Relaxed structures from a DFT study of one N2 molecule in borophosphosilicate glass with three B and two P to 14 Si (modelled as Si28B6P4O75)

They can include metastable forms, forms that only their symmetry keeps from distorting, and reference structures, such as a clean host or a free molecule. Many lattices were held, and may come from another functional. Learned potentials proposed many of the starting structures, and made any amorphous part.

A cell of the film with one added N2 (6 B, 2 N, 75 O, 4 P and 28 Si atoms), relaxed in r2SCAN+rVV10:
115
Lattice="11.6022 -0.2262 0.2442 -0.2275 11.764 -0.137 0.246 -0.1383 11.7051" pbc="T T T"
O 1.096 9.863 -0.028
Si 5.854 8.445 0.153
O 4.861 9.668 0.466
O 5.235 7.013 0.609
O 2.601 3.479 0.742
O 9.747 3.595 0.721
O 8.104 10.77 0.742
Si 9.198 0.368 0.923
Si 10.25 5.114 0.963
O 7.221 8.608 1.011
O 2.287 7.912 1.125
O 0.17 5.413 1.254
P 1.712 9.253 1.256
O 4.802 0.467 1.351
B 7.891 9.679 1.531
Si 4.289 10.675 1.571
O 2.688 10.376 1.732
O 4.483 4.768 1.862
Si 5.426 6.087 1.929
P 3.055 4.132 1.955
O 6.957 5.542 1.964
O 9.324 5.874 2.033
N 1.017 1.039 2.13
O 0.507 9.331 2.246
N 0.546 2.034 2.283
B 0.953 5.895 2.263
B 8.066 6.182 2.448
O 9.412 0.823 2.485
O 2.18 5.31 2.531
O 8.342 9.662 2.813
O 5.04 10.365 2.958
O 3.167 3.161 3.183
O 0.518 6.835 3.158
O 5.07 6.922 3.259
O 7.914 7.142 3.394
Si 0.141 8.359 3.52
Si 8.62 8.506 3.915
P 9.048 0.813 4.009
O 7.486 0.976 4.022
O 10.19 8.266 4.061
O 5.213 2.128 4.452
O 9.514 2.226 4.534
Si 4.657 10.26 4.524
Si 3.731 2.73 4.646
O 3.072 10.452 4.668
O 9.363 11.479 4.66
Si 5.017 7.217 4.842
O 0.952 8.914 4.771
Si 6.285 1.133 5.127
O 5.056 8.813 5.094
O 2.822 1.571 5.297
O 0.265 1.913 5.282
O 5.448 11.434 5.299
O 1.388 5.097 5.422
O 3.631 6.615 5.402
O 7.93 8.741 5.36
O 3.756 4.02 5.618
O 10.746 4.156 5.648
Si 1.829 9.971 5.588
B 0.078 5.313 5.707
O 6.298 6.638 5.67
Si 10.542 2.556 5.768
Si 2.881 5.329 6.01
O 1.068 11.341 6
Si 1.46 1.184 6.086
Si 7.485 7.531 6.346
O 6.786 1.777 6.522
O 11.315 6.274 6.553
O 8.824 6.585 6.598
O 2.393 9.117 6.835
O 9.976 2.281 7.248
P 10.16 7.035 7.302
O 10.412 8.465 7.369
O 1.447 1.815 7.572
O 2.757 5.501 7.595
O 6.979 8.048 7.779
Si 6.75 1.462 8.111
Si 3.063 9.284 8.278
O 5.695 0.285 8.424
O 4.495 8.572 8.377
O 3.163 10.876 8.526
O 8.19 0.948 8.59
Si 9.641 1.632 8.682
O 10.059 6.333 8.711
Si 5.825 7.805 8.874
O 3.588 1.719 9.038
Si 2.032 2.154 9.043
O 6.365 2.766 8.991
O 10.63 0.465 9.138
Si 2.223 5.276 9.102
O 5.546 6.227 9.106
Si 4.307 0.288 9.235
O 1.917 3.718 9.324
O 0.844 6.041 9.346
O 2.083 8.653 9.393
O 0.284 10.607 9.566
O 9.69 2.77 9.848
B 4.71 5.518 9.931
Si 11.042 6.435 10.018
O 3.385 5.849 10.054
O 1.213 1.342 10.178
Si 0.834 9.258 10.201
O 6.371 8.371 10.28
Si 11.584 0.069 10.37
Si 6.183 3.215 10.547
O 11.261 7.944 10.541
O 5.157 4.432 10.6
O 4.521 0.037 10.815
O 7.615 3.676 11.151
O 10.332 5.654 11.213
Si 8.986 2.846 11.315
O 5.636 2.032 11.501
O 10.842 0.04 11.825
B 5.061 0.843 11.782
O 8.603 1.358 11.845

A cell of the film with one added N2 (6 B, 2 N, 75 O, 4 P and 28 Si atoms), relaxed in r2SCAN+rVV10:
115
Lattice="11.6022 -0.2262 0.2442 -0.2275 11.764 -0.137 0.246 -0.1383 11.7051" pbc="T T T"
O 1.496 8.831 -0.008
Si 5.799 8.548 0.105
O 10.735 0.456 0.339
O 8.357 1.532 0.302
O 4.792 9.788 0.318
O 9.823 3.629 0.637
O 5.164 7.132 0.581
O 8.299 10.798 0.727
O 2.533 3.308 0.868
Si 10.225 5.159 0.94
O 7.155 8.748 0.957
Si 9.285 0.447 1.05
O 0.155 5.474 1.215
O 4.762 0.592 1.291
O 2.559 10.565 1.438
Si 4.199 10.794 1.422
P 1.91 9.133 1.452
B 7.901 9.751 1.498
O 4.389 4.827 1.665
O 6.909 5.592 1.789
Si 5.366 6.118 1.834
P 3.041 4.095 1.977
O 2.775 8.109 2.038
O 9.275 5.809 2.059
O 0.534 9.29 2.189
B 0.91 5.858 2.286
B 8 6.176 2.374
O 9.468 0.829 2.627
O 2.116 5.238 2.553
O 8.265 9.706 2.807
O 4.932 10.427 2.805
O 0.48 6.805 3.17
O 3.337 3.251 3.263
O 5.077 6.781 3.258
O 7.829 7.159 3.3
Si 0.094 8.341 3.48
Si 8.555 8.503 3.846
O 10.128 8.246 3.924
P 9.031 0.751 4.124
O 7.466 0.902 4.05
Si 4.523 10.268 4.353
O 2.927 10.451 4.425
N 7.64 4.367 4.559
O 9.473 2.145 4.712
O 5.295 2.225 4.658
Si 3.788 2.789 4.753
Si 4.928 7.224 4.785
O 0.818 8.926 4.771
O 9.319 11.394 4.759
O 4.943 8.83 4.916
Si 6.28 1.054 5.173
O 0.316 1.918 5.201
O 5.28 11.414 5.204
O 2.879 1.581 5.314
O 3.529 6.625 5.321
O 7.9 8.746 5.3
O 1.293 5.048 5.454
Si 1.783 9.988 5.472
N 7.47 4.186 5.643
O 6.187 6.737 5.706
O 3.686 4.054 5.757
Si 10.558 2.41 5.908
Si 1.488 1.192 6.044
O 10.677 4.026 5.982
Si 2.784 5.384 6.016
O 1.069 11.356 5.959
B 11.596 5.019 6.052
Si 7.422 7.597 6.331
O 11.215 6.274 6.485
O 6.931 1.473 6.583
O 8.733 6.617 6.624
O 2.498 9.191 6.671
P 10.099 7.045 7.283
O 10.359 8.473 7.342
O 10.104 1.878 7.351
O 1.401 1.815 7.532
O 2.626 5.731 7.574
O 6.956 8.202 7.739
Si 6.863 1.249 8.178
Si 3.034 9.363 8.165
O 4.473 8.691 8.361
O 5.705 0.18 8.522
O 3.075 10.947 8.48
O 8.261 0.664 8.72
O 10.062 6.325 8.689
Si 9.744 1.293 8.807
Si 5.802 7.91 8.82
O 3.617 1.783 8.869
O 6.526 2.64 8.935
Si 2.056 2.215 8.954
O 5.523 6.32 8.97
Si 2.203 5.364 9.089
Si 4.253 0.333 9.197
O 1.946 3.786 9.181
O 1.977 8.681 9.161
O 10.741 0.153 9.37
O 0.831 6.072 9.506
B 4.755 5.553 9.802
O 9.776 2.516 9.887
O 3.426 5.847 10.02
Si 10.999 6.503 10.021
O 1.291 1.456 10.155
O 6.36 8.41 10.24
Si 0.968 9.118 10.324
O 0.658 10.673 10.338
Si 6.276 3.217 10.434
O 5.274 4.454 10.389
O 11.205 8.052 10.428
Si 11.761 0.108 10.636
O 4.338 0.193 10.801
O 7.708 3.662 11.051
O 10.255 5.793 11.243
Si 9.041 2.794 11.311
O 5.646 2.104 11.416
B 4.984 0.971 11.727

A cell of the film with one added N2 (6 B, 2 N, 75 O, 4 P and 28 Si atoms), relaxed in r2SCAN+rVV10:
115
Lattice="11.6022 -0.2262 0.2442 -0.2275 11.764 -0.137 0.246 -0.1383 11.7051" pbc="T T T"
O 1.092 9.887 -0.034
Si 5.773 8.445 0.163
O 4.752 9.641 0.487
O 5.201 6.997 0.628
O 2.53 3.454 0.773
O 9.713 3.647 0.769
O 8.096 10.82 0.794
Si 9.244 0.381 0.945
Si 10.229 5.166 0.965
O 7.15 8.671 0.991
O 2.267 7.942 1.152
O 4.756 0.456 1.318
O 0.142 5.458 1.273
P 1.669 9.274 1.265
B 7.834 9.716 1.548
Si 4.223 10.68 1.582
O 2.614 10.414 1.777
O 4.441 4.738 1.872
Si 5.387 6.057 1.939
P 3.006 4.108 1.977
O 6.927 5.53 1.966
O 9.285 5.961 1.993
O 0.43 9.328 2.213
B 0.933 5.912 2.288
B 8.022 6.207 2.435
O 9.489 0.851 2.502
O 2.147 5.299 2.555
O 8.262 9.667 2.841
O 4.994 10.386 2.96
O 3.119 3.135 3.204
O 0.512 6.851 3.191
O 5.03 6.887 3.271
O 7.852 7.151 3.393
Si 0.095 8.376 3.513
Si 8.57 8.507 3.926
P 9.081 0.813 4.018
O 7.516 0.974 4.005
O 10.142 8.257 4.046
O 5.224 2.113 4.415
Si 4.659 10.262 4.536
O 9.525 2.221 4.571
Si 3.747 2.72 4.647
O 0.911 8.973 4.737
O 3.08 10.449 4.727
O 9.381 11.466 4.662
Si 5.013 7.208 4.848
Si 6.306 1.133 5.103
O 5.073 8.807 5.076
O 2.864 1.568 5.343
O 0.308 1.933 5.254
O 5.477 11.432 5.29
O 3.632 6.629 5.444
O 7.912 8.718 5.391
O 1.423 5.084 5.451
O 3.805 4.027 5.597
O 10.78 4.178 5.58
Si 1.802 9.977 5.6
B 0.11 5.32 5.689
O 6.293 6.61 5.665
Si 10.59 2.582 5.76
Si 2.918 5.315 6.03
O 1.063 11.357 6.019
Si 1.477 1.196 6.094
Si 7.484 7.484 6.356
O 6.8 1.8 6.492
O 11.34 6.274 6.541
O 8.84 6.554 6.578
O 2.308 9.076 6.84
O 10.085 2.36 7.273
P 10.172 7.027 7.274
O 10.407 8.461 7.315
O 1.438 1.831 7.578
O 2.812 5.444 7.62
O 6.981 7.941 7.81
Si 6.779 1.526 8.09
Si 3.078 9.238 8.234
O 4.471 8.445 8.27
O 5.783 0.305 8.431
O 3.278 10.828 8.421
O 8.238 1.106 8.585
Si 9.71 1.726 8.703
O 10.076 6.349 8.693
Si 5.786 7.726 8.868
N 8.38 10.101 8.929
O 3.615 1.671 8.98
Si 2.066 2.126 9.043
O 6.328 2.822 8.954
Si 2.244 5.24 9.117
O 5.547 6.149 9.143
Si 4.364 0.256 9.184
O 10.656 0.524 9.171
O 0.853 5.998 9.307
O 1.964 3.682 9.363
O 2.139 8.677 9.417
O 0.29 10.602 9.537
N 8.904 9.629 9.789
O 9.767 2.846 9.886
B 4.698 5.475 9.981
Si 11.069 6.424 9.995
O 3.378 5.835 10.092
O 1.273 1.3 10.186
Si 0.862 9.267 10.189
O 6.239 8.357 10.28
Si 11.613 0.066 10.38
Si 6.178 3.197 10.534
O 11.323 7.922 10.523
O 5.126 4.39 10.664
O 4.522 -0.009 10.77
O 7.614 3.655 11.129
O 10.344 5.659 11.192
Si 9.009 2.873 11.33
O 5.661 1.973 11.45
B 5.055 0.8 11.739
O 10.881 0.015 11.841
O 8.668 1.372 11.846

A cell of the film with one added N2 (6 B, 2 N, 75 O, 4 P and 28 Si atoms), relaxed in r2SCAN+rVV10:
115
Lattice="11.6022 -0.2262 0.2442 -0.2275 11.764 -0.137 0.246 -0.1383 11.7051" pbc="T T T"
O 1.508 8.816 -0.039
Si 5.85 8.57 0.069
O 10.759 0.541 0.338
O 8.339 1.535 0.287
O 4.836 9.802 0.3
O 5.231 7.146 0.545
O 9.812 3.622 0.62
O 8.376 10.811 0.698
O 2.543 3.254 0.926
Si 10.213 5.149 0.939
O 7.217 8.769 0.903
Si 9.305 0.485 1.043
O 0.145 5.463 1.211
O 4.753 0.58 1.337
P 1.924 9.096 1.425
O 2.581 10.522 1.426
Si 4.216 10.77 1.423
B 7.952 9.77 1.462
O 4.355 4.881 1.591
O 6.895 5.565 1.826
Si 5.364 6.138 1.81
P 3.056 4.101 1.988
O 2.779 8.055 1.993
O 9.264 5.785 2.068
O 0.552 9.263 2.169
B 0.9 5.842 2.286
B 7.993 6.174 2.373
O 9.437 0.882 2.621
O 2.1 5.216 2.561
O 8.283 9.73 2.78
O 4.945 10.371 2.8
O 0.472 6.792 3.168
O 5.054 6.814 3.222
O 3.454 3.326 3.288
O 7.826 7.187 3.265
Si 0.097 8.332 3.466
Si 8.562 8.524 3.815
O 10.131 8.251 3.899
P 9.02 0.79 4.124
O 7.45 0.896 4.079
Si 4.508 10.248 4.343
O 2.911 10.436 4.384
O 9.43 2.195 4.717
O 9.348 11.44 4.742
O 5.317 2.251 4.765
Si 3.802 2.803 4.784
Si 4.934 7.219 4.763
O 0.812 8.92 4.763
O 4.923 8.821 4.937
Si 6.275 1.032 5.215
O 2.851 1.584 5.242
O 0.283 1.949 5.198
O 5.242 11.408 5.191
O 3.555 6.593 5.316
O 7.905 8.779 5.267
O 1.282 5.073 5.446
Si 1.77 10.002 5.446
O 6.23 6.736 5.631
O 3.636 4.031 5.824
Si 10.524 2.439 5.916
O 1.049 11.372 5.909
Si 1.471 1.21 6.004
O 10.672 4.049 6.016
Si 2.767 5.389 6.029
B 11.588 5.043 6.057
Si 7.423 7.628 6.293
N 7.594 4.083 6.496
O 11.213 6.306 6.478
O 6.93 1.355 6.647
O 8.74 6.674 6.622
O 2.5 9.238 6.658
N 6.593 4.328 6.914
O 10.072 1.872 7.348
P 10.109 7.076 7.29
O 10.382 8.501 7.376
O 1.428 1.816 7.502
O 2.584 5.78 7.575
O 6.901 8.233 7.681
Si 6.872 1.112 8.239
Si 2.997 9.368 8.168
O 4.428 8.687 8.383
O 3.035 10.938 8.549
O 5.704 0.053 8.585
O 8.295 0.56 8.742
O 10.067 6.331 8.685
Si 9.743 1.274 8.805
O 3.655 1.76 8.835
Si 5.786 7.935 8.801
Si 2.095 2.209 8.92
O 6.532 2.482 9.029
O 5.534 6.345 8.973
O 1.989 3.781 9.148
Si 2.199 5.37 9.089
O 1.904 8.678 9.12
Si 4.25 0.308 9.236
O 10.784 0.177 9.37
O 0.818 6.044 9.544
B 4.756 5.552 9.768
O 9.73 2.515 9.866
O 3.432 5.855 10.006
Si 10.988 6.496 10.031
O 1.345 1.451 10.134
O 6.387 8.448 10.199
O 5.262 4.418 10.298
Si 0.94 9.119 10.321
O 11.181 8.044 10.449
O 0.632 10.674 10.382
Si 6.253 3.185 10.464
Si 11.79 0.135 10.644
O 4.319 0.236 10.844
O 7.681 3.673 11.06
O 10.228 5.791 11.248
Si 9.017 2.799 11.298
O 5.605 2.149 11.518
B 4.957 0.999 11.789

A cell of the film with one added N2 (6 B, 2 N, 75 O, 4 P and 28 Si atoms), relaxed in r2SCAN+rVV10:
115
Lattice="11.6022 -0.2262 0.2442 -0.2275 11.764 -0.137 0.246 -0.1383 11.7051" pbc="T T T"
Si 5.748 8.426 0.084
O 4.742 9.642 0.385
O 5.132 6.994 0.537
O 8.161 10.689 0.64
O 2.524 3.377 0.697
O 9.729 3.551 0.671
Si 9.254 0.288 0.856
Si 10.22 5.077 0.885
O 7.114 8.601 0.939
O 0.129 5.389 1.205
O 2.295 7.871 1.15
P 1.662 9.19 1.219
O 4.714 0.441 1.28
B 7.861 9.627 1.439
Si 4.19 10.651 1.498
O 2.583 10.372 1.677
O 4.42 4.708 1.753
O 6.902 5.531 1.793
Si 5.356 6.034 1.83
P 3.007 4.039 1.893
O 9.267 5.865 1.91
B 0.919 5.828 2.229
O 0.43 9.249 2.176
B 8 6.148 2.322
O 9.456 0.719 2.428
O 2.127 5.203 2.496
O 8.312 9.593 2.723
O 4.959 10.328 2.871
O 3.171 3.064 3.112
O 0.508 6.767 3.136
O 5.033 6.811 3.202
O 7.838 7.081 3.301
Si 0.082 8.288 3.467
Si 8.563 8.435 3.826
P 9.076 0.693 3.949
O 7.509 0.858 3.968
O 10.125 8.153 3.985
O 5.24 2.048 4.386
Si 4.591 10.196 4.436
O 9.544 2.103 4.473
N 7.557 4.207 4.477
Si 3.755 2.649 4.573
O 3.009 10.386 4.602
O 9.385 11.353 4.595
O 0.862 8.895 4.71
Si 4.973 7.153 4.773
O 4.996 8.749 4.985
Si 6.291 1.021 5.056
O 0.306 1.861 5.174
O 5.408 11.343 5.218
O 2.86 1.494 5.253
O 3.59 6.55 5.34
O 7.881 8.7 5.271
O 1.377 5 5.386
O 3.776 3.957 5.522
Si 1.771 9.917 5.534
N 7.596 4.14 5.586
O 10.733 4.076 5.566
B 0.064 5.238 5.628
O 6.248 6.626 5.643
Si 10.568 2.471 5.695
Si 2.879 5.243 5.944
Si 1.478 1.139 6.019
O 1.055 11.302 5.975
Si 7.457 7.51 6.288
O 11.288 6.217 6.429
O 6.788 1.618 6.469
O 8.802 6.566 6.514
O 2.326 9.034 6.764
O 10.019 2.192 7.181
P 10.154 6.976 7.21
O 10.425 8.401 7.306
O 1.433 1.816 7.487
O 2.789 5.389 7.533
O 6.989 8.024 7.735
Si 6.771 1.355 8.065
O 4.468 8.451 8.228
Si 3.049 9.193 8.183
O 5.742 0.17 8.432
O 3.189 10.782 8.419
O 8.224 0.884 8.541
Si 9.675 1.566 8.625
O 10.065 6.239 8.602
Si 5.806 7.753 8.796
O 3.613 1.634 8.872
O 6.368 2.681 8.905
Si 2.064 2.092 8.954
Si 2.249 5.199 9.041
O 10.664 0.401 9.086
O 5.581 6.168 9.05
Si 4.305 0.202 9.152
O 1.97 3.642 9.304
O 0.856 5.952 9.252
O 2.101 8.575 9.332
O 0.303 10.527 9.492
O 9.721 2.709 9.788
B 4.731 5.46 9.86
Si 11.047 6.344 9.911
O 3.406 5.805 9.98
O 1.278 1.246 10.085
Si 0.832 9.167 10.118
O 6.274 8.362 10.211
Si 11.63 -0.003 10.304
O 11.254 7.858 10.422
Si 6.183 3.134 10.46
O 5.163 4.358 10.513
O 4.416 0 10.75
O 7.616 3.575 11.071
O 10.338 5.571 11.111
Si 9.001 2.773 11.251
O 5.615 1.956 11.407
O 1.304 9.6 11.612
B 4.99 0.797 11.704
O 10.908 -0.019 11.77
O 8.653 1.28 11.787

A cell of the film with one added N2 (6 B, 2 N, 75 O, 4 P and 28 Si atoms), relaxed in r2SCAN+rVV10:
115
Lattice="11.6022 -0.2262 0.2442 -0.2275 11.764 -0.137 0.246 -0.1383 11.7051" pbc="T T T"
O 1.067 9.91 0.013
O 8.401 1.549 0.201
Si 5.736 8.485 0.214
O 4.708 9.674 0.546
O 5.172 7.033 0.676
O 2.495 3.486 0.836
O 9.682 3.691 0.824
O 8.078 10.855 0.844
Si 9.222 0.418 1.003
Si 10.193 5.211 1.022
O 7.114 8.713 1.039
O 2.232 7.969 1.217
O 0.109 5.509 1.322
P 1.631 9.301 1.319
O 4.705 0.489 1.369
B 7.804 9.754 1.599
Si 4.179 10.714 1.64
O 2.57 10.444 1.838
O 4.404 4.78 1.924
P 2.972 4.146 2.036
O 6.893 5.567 2.021
Si 5.353 6.097 1.99
O 9.252 5.997 2.06
B 0.899 5.953 2.344
O 0.382 9.355 2.253
B 7.987 6.243 2.494
O 9.461 0.881 2.563
O 2.11 5.335 2.612
O 8.226 9.704 2.894
O 4.956 10.427 3.016
O 3.093 3.178 3.267
O 0.477 6.887 3.252
O 4.997 6.929 3.321
O 7.812 7.192 3.448
Si 0.055 8.413 3.564
Si 8.532 8.546 3.981
P 9.045 0.846 4.077
O 7.481 1.011 4.058
O 10.103 8.293 4.103
O 5.193 2.155 4.481
O 9.49 2.253 4.631
Si 4.625 10.302 4.592
Si 3.715 2.762 4.711
O 9.338 11.499 4.725
O 0.875 9.024 4.779
O 3.047 10.494 4.787
Si 4.979 7.247 4.899
O 5.037 8.846 5.13
Si 6.275 1.171 5.162
O 0.273 1.967 5.31
O 5.445 11.47 5.346
O 2.83 1.608 5.402
O 7.876 8.756 5.447
O 1.39 5.114 5.503
O 3.597 6.665 5.491
O 10.745 4.213 5.631
O 3.77 4.065 5.668
B 0.078 5.354 5.738
O 6.258 6.648 5.717
Si 1.767 10.017 5.653
Si 10.556 2.618 5.817
Si 2.881 5.357 6.087
O 1.031 11.396 6.081
Si 1.443 1.235 6.151
Si 7.45 7.519 6.41
O 6.776 1.832 6.551
O 11.309 6.31 6.588
O 8.808 6.589 6.629
O 2.269 9.104 6.885
O 10.055 2.401 7.331
P 10.142 7.059 7.326
O 10.378 8.493 7.372
O 1.401 1.876 7.634
O 2.765 5.507 7.675
O 6.949 7.97 7.866
Si 6.752 1.558 8.148
O 4.431 8.455 8.313
Si 3.045 9.259 8.278
O 5.76 0.333 8.486
O 3.26 10.847 8.464
O 8.211 1.142 8.647
O 10.05 6.373 8.742
Si 9.681 1.768 8.763
Si 5.753 7.756 8.922
N 8.349 10.141 8.904
O 3.586 1.692 9.018
O 6.296 2.853 9.011
Si 2.042 2.164 9.094
Si 4.337 0.279 9.23
O 10.63 0.571 9.235
Si 2.216 5.284 9.177
O 5.53 6.179 9.211
O 1.961 3.721 9.413
O 0.818 6.026 9.391
O 2.1 8.706 9.46
O 0.27 10.648 9.593
N 8.865 9.73 9.799
O 9.733 2.892 9.943
B 4.671 5.509 10.041
O 3.354 5.881 10.146
Si 11.031 6.462 10.052
O 1.249 1.348 10.243
Si 0.829 9.303 10.235
O 6.195 8.406 10.329
Si 11.591 0.111 10.441
Si 6.143 3.227 10.591
O 11.279 7.968 10.562
O 5.086 4.416 10.719
O 4.486 0.019 10.818
O 7.577 3.686 11.19
O 10.296 5.712 11.253
Si 8.977 2.913 11.388
O 5.624 2 11.502
B 5.013 0.829 11.789
O 10.862 0.057 11.903

A cell of the film with one added N2 (6 B, 2 N, 75 O, 4 P and 28 Si atoms), relaxed in r2SCAN+rVV10:
115
Lattice="11.586 -0.1033 0.2494 -0.1051 11.793 0.2544 0.2481 0.2535 11.7058" pbc="T T T"
O 8.383 1.166 0.44
Si 7.284 2.369 0.421
O -0.021 9.663 0.443
Si 1.846 6.975 0.726
O 2.151 8.597 0.797
O 0.266 6.726 0.891
O 1.89 11.075 0.886
O 5.894 1.756 1.019
O 9.561 7.987 1.056
Si 5.421 10.317 1.206
O 7.77 3.604 1.321
B 5.942 7.665 1.348
O 7.016 10.639 1.256
O 5.183 8.779 1.623
O 0.084 0.92 1.666
O 9.571 5.433 1.798
Si 10.386 6.795 1.789
Si 1.437 0.088 1.944
O 2.704 6.254 1.896
O 2.578 1.137 2.321
Si 8.941 4.054 2.339
O 4.767 11.331 2.291
Si 5.528 0.991 2.398
O 10.019 2.85 2.377
O 6.153 6.793 2.376
O 9.354 0.258 2.938
Si 10.515 1.404 2.88
O 6.841 0.863 3.298
O 4.538 1.873 3.324
O 10.654 7.32 3.333
B 3.184 1.735 3.371
O 1.065 10.813 3.376
Si 2.723 6.243 3.52
O 8.278 4.299 3.787
Si 5.698 7.062 3.926
Si 8.123 0.217 3.989
O 1.404 7.138 3.95
O 4.087 6.897 4.066
O 2.55 4.793 4.166
O 11 1.582 4.44
O 2.502 2.229 4.434
P 11.483 6.572 4.434
O 6.057 8.546 4.411
O 11.277 5.13 4.46
B 1.471 10.547 4.646
O 7.724 10.511 4.748
O 6.525 6.027 4.829
Si 7.55 4.819 5.12
O 2.723 10.909 5.058
O 8.533 1.159 5.246
Si 2.815 3.609 5.225
Si 6.505 9.7 5.428
O 0.571 9.927 5.463
Si 10.004 1.622 5.721
O 4.349 3.76 5.707
O 11.106 7.35 5.718
O 5.277 10.736 5.661
O 6.719 3.599 5.765
B 5.498 3.166 6.167
O 8.672 5.286 6.213
Si 0.297 8.602 6.325
Si 3.784 10.765 6.282
O 9.98 3.034 6.462
O 1.812 3.602 6.499
O 10.509 0.511 6.812
O 1.688 7.994 6.839
O 6.986 9.037 6.823
O 3.703 0.216 7.024
O 5.468 2.125 7.04
O 3.588 9.398 7.101
Si 9.436 4.314 7.269
B 2.771 8.426 7.561
O 0.89 1.384 7.775
O 10.868 8.806 7.757
Si 4.359 1.376 7.941
Si 1.71 2.794 7.898
O 10.757 5.011 7.96
P 11.016 0.765 8.278
O 3.173 2.375 8.413
O 8.379 3.928 8.415
Si 7.253 9.346 8.382
O 8.705 10.049 8.567
O 3.079 7.809 8.723
O 0.881 3.709 8.946
O 5.819 4.456 8.913
O 1.042 6.14 8.896
Si 10.243 9.714 8.906
O 6.063 10.306 8.906
O 3.559 5.252 8.997
O 11.107 11.097 9.043
O 10.19 1.612 9.125
O 7.277 7.993 9.25
O 5.088 0.813 9.257
P 11.563 4.89 9.309
B 4.89 5.373 9.316
Si 2.551 6.466 9.429
Si 7.328 4.274 9.565
O 5.25 6.481 10.051
Si 5.867 11.398 10.084
O 7.694 5.666 10.329
O 10.408 8.905 10.293
O 2.018 10.153 10.331
Si 6.763 6.983 10.392
O 10.77 4.942 10.523
O 7.363 11.833 10.535
O 7.23 3.081 10.624
O 2.545 6.63 11.024
O 5.126 10.803 11.403
N 2.953 2.996 11.512
N 3.813 3.695 11.605
O 6.733 7.722 11.819
Si 10.344 9.437 11.813
P 1.732 10.074 11.754
O 9.531 10.814 11.803
Si 8.209 11.708 11.912

A cell of the film with one added N2 (6 B, 2 N, 75 O, 4 P and 28 Si atoms), relaxed in r2SCAN+rVV10:
115
Lattice="11.586 -0.1033 0.2494 -0.1051 11.793 0.2544 0.2481 0.2535 11.7058" pbc="T T T"
Si 7.304 2.387 0.437
O 8.403 1.185 0.453
O 0 9.682 0.457
Si 1.867 6.991 0.74
O 2.172 8.613 0.806
O 0.287 6.743 0.907
O 1.912 11.09 0.907
O 5.915 1.772 1.036
O 9.582 8.005 1.071
Si 5.441 10.335 1.219
O 7.79 3.621 1.338
O 7.036 10.659 1.27
B 5.963 7.682 1.361
O 5.205 8.796 1.635
O 0.105 0.938 1.681
O 9.59 5.452 1.813
Si 10.406 6.814 1.804
O 2.726 6.274 1.912
Si 1.456 0.105 1.963
O 2.597 1.152 2.344
O 4.785 11.347 2.305
Si 5.547 1.007 2.414
O 10.041 2.869 2.393
Si 8.962 4.072 2.355
O 6.174 6.81 2.389
Si 10.536 1.422 2.896
O 9.374 0.277 2.951
O 6.86 0.876 3.313
O 4.559 1.891 3.341
O 10.673 7.34 3.348
B 3.205 1.754 3.39
O 1.079 10.831 3.395
Si 2.744 6.265 3.536
O 8.301 4.317 3.804
Si 5.72 7.079 3.94
Si 8.144 0.235 4.003
O 1.425 7.161 3.965
O 4.108 6.921 4.081
O 2.572 4.816 4.184
P 11.505 6.59 4.446
O 6.086 8.562 4.423
O 11.021 1.598 4.456
O 2.525 2.251 4.453
O 11.302 5.148 4.468
B 1.488 10.561 4.665
O 6.545 6.043 4.843
O 7.75 10.528 4.765
Si 7.571 4.835 5.136
O 2.741 10.919 5.074
Si 2.836 3.632 5.243
O 8.552 1.181 5.258
Si 6.529 9.716 5.442
O 0.587 9.942 5.481
Si 10.023 1.64 5.736
O 4.369 3.782 5.727
O 11.126 7.364 5.733
O 5.297 10.748 5.672
O 6.739 3.615 5.779
B 5.518 3.182 6.18
O 8.691 5.301 6.231
Si 0.315 8.616 6.342
Si 3.806 10.774 6.296
O 10.003 3.051 6.477
O 1.829 3.625 6.514
O 10.521 0.527 6.828
O 7.007 9.054 6.838
O 1.706 8.01 6.856
O 3.724 0.223 7.041
O 5.486 2.134 7.047
O 3.614 9.404 7.112
Si 9.456 4.329 7.286
B 2.791 8.439 7.577
O 0.906 1.402 7.781
O 10.884 8.818 7.773
Si 1.728 2.811 7.908
Si 4.378 1.388 7.951
O 10.776 5.025 7.979
P 11.034 0.78 8.291
O 3.191 2.388 8.417
O 8.399 3.939 8.43
Si 7.272 9.364 8.397
O 8.724 10.065 8.585
O 3.095 7.825 8.742
O 5.84 4.473 8.924
O 1.061 6.153 8.913
Si 10.263 9.73 8.921
O 6.082 10.325 8.921
O 0.902 3.722 8.962
O 3.58 5.269 9.008
O 10.213 1.626 9.143
O 11.129 11.111 9.054
O 5.108 0.833 9.27
P 11.584 4.903 9.327
B 4.91 5.387 9.331
O 7.291 8.009 9.263
Si 2.57 6.479 9.446
Si 7.348 4.29 9.578
O 5.269 6.492 10.07
Si 5.886 11.418 10.098
O 7.716 5.683 10.339
O 10.429 8.922 10.309
O 2.039 10.179 10.347
Si 6.782 6.998 10.406
O 10.792 4.952 10.542
O 7.383 11.852 10.549
O 7.246 3.1 10.641
O 2.566 6.639 11.041
O 5.146 10.823 11.417
N 2.996 2.876 11.482
N 3.825 3.616 11.53
O 6.755 7.737 11.833
Si 10.365 9.456 11.828
P 1.754 10.094 11.769
O 9.551 10.832 11.817
Si 8.229 11.727 11.926
